Relaxed surfaces of MgGa2SiP4 (I-42m)

Miller indices refer to the conventional cell with roughly a = 5.6 Å, c = 10.7 Å. A slab's termination, or an adsorbate's site, needn't be the most stable one. Unless it was free, the lattice is the bulk crystal's, which may come from another functional.

A (110) slab (6 Ga, 3 Mg, 12 P and 3 Si atoms), relaxed in r2SCAN with the first 8 atoms held:
24
Lattice="6.6216 0 0 -1.9523 6.3272 0 0 0 24.2999" pbc="T T F"
P 5.548 0.792 11.092
Ga 3.311 0 11.242
Ga -0.976 3.164 11.242
P 1.262 3.955 11.393
Mg 0 0 13.208
P 2.33 0.911 13.208
Si 2.335 3.164 13.208
P 4.486 3.833 13.208
P 1.303 3.925 6.867
P 5.654 0.714 7.324
Ga -0.624 3.056 7.729
Ga 1.565 6.022 7.729
Mg 2.267 3.213 9.142
Si 6.608 0.01 9.239
P 2.132 0.716 9.303
P 4.614 4.079 9.303
P 1.251 3.964 15.007
Ga 3.295 0.001 15.2
Ga 5.64 3.178 15.2
P 5.544 0.795 15.402
Si -1.596 6.065 16.698
Mg 2.541 3.012 16.893
P 2.279 0.548 17.273
P 4.818 3.988 17.273

A (102) slab (12 Ga, 6 Mg, 24 P and 6 Si atoms), relaxed in r2SCAN:
48
Lattice="5.5604 0 0 0 15.4018 0 0 0 24.0869" pbc="T T F"
P 4.414 7.792 6.93
P 3.908 11.568 6.883
P 4.343 3.587 7.173
P 4.158 15.167 7.194
Mg 3.08 5.742 7.462
Ga 3.083 9.488 7.65
Ga 3.066 1.768 7.768
Si 3.05 13.343 7.751
Mg 5.455 11.382 8.93
Ga 5.402 7.508 9.041
P 1.218 1.828 9.149
Si 5.471 3.694 9.082
P 1.209 5.541 9.145
P 1.365 9.373 9.249
P 1.403 13.371 9.197
Ga 5.529 15.244 9.17
P 4.235 3.701 10.996
P 3.962 7.517 10.969
Ga 2.671 5.509 11.052
Si 2.691 9.375 11.079
P 4.016 11.217 11.051
P 4.207 15.065 11.148
Mg 2.726 1.702 11.182
Ga 2.729 13.206 11.198
Mg 5.507 7.348 12.905
P 1.426 9.387 12.939
Ga 5.51 11.246 12.889
Ga 5.451 3.542 13.035
P 1.236 13.235 13.036
Si 5.472 15.078 13.008
P 1.182 1.534 13.118
P 1.455 5.35 13.091
P 4.145 15.08 14.838
P 3.989 3.51 14.942
P 3.998 7.223 14.938
Ga 2.749 9.209 14.917
P 4.183 11.081 14.89
Ga 2.622 1.543 15.045
Si 2.691 5.357 15.004
Mg 2.674 13.071 15.156
Ga 0.286 7.282 16.319
Si 0.27 11.109 16.336
Ga 0.303 14.965 16.437
Mg 0.3 3.309 16.625
P 1.563 5.464 16.914
P 1.378 9.286 16.893
P 1.634 1.259 17.157
P 1.127 12.885 17.204

A (103) slab (16 Ga, 8 Mg, 32 P and 8 Si atoms), relaxed in r2SCAN:
64
Lattice="5.5604 0 0 0 19.7941 0 0 0 26.2933" pbc="T T F"
P 1.443 4.668 7.398
Si 0.731 2.637 7.905
P 3.399 13.97 8.028
P 1.709 8.448 8.159
P 4.101 18.152 8.169
Ga 0.394 6.542 8.336
Mg 2.65 0.447 8.533
Ga 2.861 16.213 8.511
P 4.288 2.447 8.826
Mg 0.508 10.506 8.847
P 1.745 12.775 9.042
Ga 2.903 4.317 9.26
Ga 5.34 14.109 9.56
P 4.113 6.31 9.709
P 0.95 16.137 9.801
Si 2.837 8.169 10.057
Si 5.264 17.985 10.08
P 4.137 9.998 10.496
P 1.137 19.706 10.482
Ga 5.506 1.907 10.846
Ga 2.755 11.92 11.031
P 1.49 3.758 11.151
Mg 0.078 5.774 11.65
P 4.208 13.664 11.568
Mg 2.579 15.6 11.706
P 1.588 7.779 11.934
P 4.095 17.586 11.98
Ga 0.003 9.505 12.382
Ga 2.592 19.368 12.351
P 3.95 1.562 12.596
P 1.258 11.475 12.808
Si 2.746 3.411 12.977
Si 5.527 13.272 13.316
P 4.038 5.209 13.486
P 1.17 15.122 13.697
Ga 2.783 7.179 13.912
Ga 5.372 17.11 13.942
P 1.315 18.891 14.313
P 4.368 8.905 14.359
Mg 5.359 1.084 14.587
Mg 2.858 10.91 14.644
P 1.427 3.02 14.725
P 4.27 12.926 15.143
Ga 5.536 4.764 15.262
Ga 2.725 14.777 15.447
P 1.356 6.685 15.797
P 3.918 16.771 15.812
Si 0.057 8.514 16.236
Si 2.484 18.493 16.213
P 3.731 0.547 16.493
P 1.333 10.374 16.584
Ga 2.56 2.575 16.734
Ga 0.123 12.366 17.033
P 4.525 3.909 17.252
Mg 3.288 6.178 17.447
P 1.507 14.237 17.467
Ga 0.081 0.471 17.782
Mg 5.431 16.236 17.76
Ga 3.174 10.142 17.957
P 4.489 8.236 18.134
P 1.32 18.326 18.125
P 0.618 2.714 18.265
Si 3.511 14.047 18.388
P 4.223 12.016 18.896

A (001) slab (6 Ga, 3 Mg, 12 P and 3 Si atoms), relaxed in r2SCAN:
24
Lattice="5.5604 0 0 0 5.5604 0 0 0 30.3036" pbc="T T F"
Ga 0 2.78 8.293
P 1.686 1.402 8.38
P 3.875 4.158 8.38
Mg 0 0 9.766
Si 2.78 2.78 9.829
P 4.071 1.491 11.157
P 1.489 4.069 11.157
Ga 2.78 0 12.488
Ga 0 2.78 12.491
P 1.285 1.286 13.82
P 4.275 4.275 13.82
Si 0 0 15.152
Mg 2.78 2.78 15.152
P 4.275 1.286 16.484
P 1.285 4.275 16.484
Ga 2.78 0 17.816
Ga 0 2.78 17.813
P 1.489 1.491 19.146
P 4.071 4.069 19.146
Mg 0 0 20.537
Si 2.78 2.78 20.475
P 3.875 1.402 21.923
P 1.686 4.158 21.923
Ga 0 2.78 22.01
